Relaxed structures: Pnma Ca2SiO4(010) on Pca21 HfO2(210)

1 cell of Ca2SiO4(010) on 1 of HfO2(210), with [001] along [001]; the film is strained by +1.2% and −0.7% in the plane and −0.1% along its normal. The learned potential PET-MAD placed the film on the substrate, for up to three pairs of terminations. DFT then relaxed up to 6 Å on each side of the interface, with the rest of the substrate held and the rest of the film rigid, and the same atoms of each slab alone.

The strained slab of Pnma Ca2SiO4(010) alone (24 Ca, 48 O and 12 Si atoms), relaxed in r2SCAN+rVV10:
84
Lattice="5.0371 0 0 0 11.3077 0 0 0 33.6" pbc="T T F"
O 0.886 5.356 7.015
Ca 2.125 7.367 6.985
O 1.847 9.848 7.494
O 1.548 1.429 8.152
Si 0.089 5.828 8.348
O 3.493 5.911 8.259
Ca 2.195 3.632 8.39
Si 2.134 11.211 8.437
O 3.723 0.012 8.638
O 0.676 7.359 8.576
Ca 4.899 9.476 8.76
O 0.692 4.946 9.606
O 1.312 10.797 9.849
Ca 4.939 1.336 9.881
Ca 2.295 6.762 10.147
O 3.29 3.134 10.411
O 3.735 8.609 10.486
O 3.396 0.829 11.701
O 1.076 2.303 11.74
Si 2.701 2.318 11.726
O 1.05 7.89 11.745
Ca 4.879 4.35 11.79
O 3.832 6.384 11.791
Si 4.465 7.918 11.778
Ca 2.325 10.096 11.764
O 3.351 3.044 13.066
O 3.824 8.697 13.066
Ca 4.846 1.213 13.431
Ca 2.327 6.866 13.433
O 0.832 5.034 13.801
O 1.304 10.689 13.799
Si 1.968 0.11 15.116
O 3.593 0.143 15.115
O 1.321 1.635 15.116
Ca 2.368 3.686 15.116
Si 0.167 5.763 15.117
O 3.58 5.793 15.116
O 0.814 7.288 15.117
Ca 4.804 9.342 15.116
O 0.831 5.037 16.437
O 1.306 10.69 16.435
Ca 4.846 1.212 16.8
Ca 2.328 6.866 16.8
O 3.35 3.044 17.164
O 3.825 8.697 17.165
O 3.332 0.791 18.483
O 1.062 2.287 18.483
Si 2.687 2.317 18.483
Ca 4.891 4.393 18.484
O 3.84 6.444 18.484
O 1.075 7.935 18.485
Si 4.487 7.968 18.483
Ca 2.286 10.045 18.484
O 3.351 3.044 19.8
O 3.824 8.697 19.801
Ca 4.846 1.213 20.166
Ca 2.327 6.866 20.168
O 0.832 5.034 20.535
O 1.304 10.689 20.534
Si 1.945 0.157 21.821
O 1.32 1.691 21.808
Ca 2.359 3.729 21.815
Ca 4.845 9.287 21.838
O 3.566 0.183 21.855
Si 0.184 5.755 21.877
O 3.596 5.769 21.864
O 0.875 7.245 21.901
O 1.21 10.777 23.111
O 0.774 4.941 23.19
Ca 4.808 1.325 23.446
Ca 2.421 6.748 23.717
O 3.837 8.592 23.756
O 3.209 3.133 23.992
Ca 2.383 9.915 24.828
O 3.185 0.718 25.017
O 1.207 8.071 24.968
Ca 4.713 4.444 25.212
Si 4.656 8.177 25.168
O 0.971 2.171 25.333
Si 2.605 2.251 25.25
O 4.072 6.652 25.451
O 4.371 9.543 26.11
Ca 4.644 0.704 26.605
O 3.4 2.723 26.582
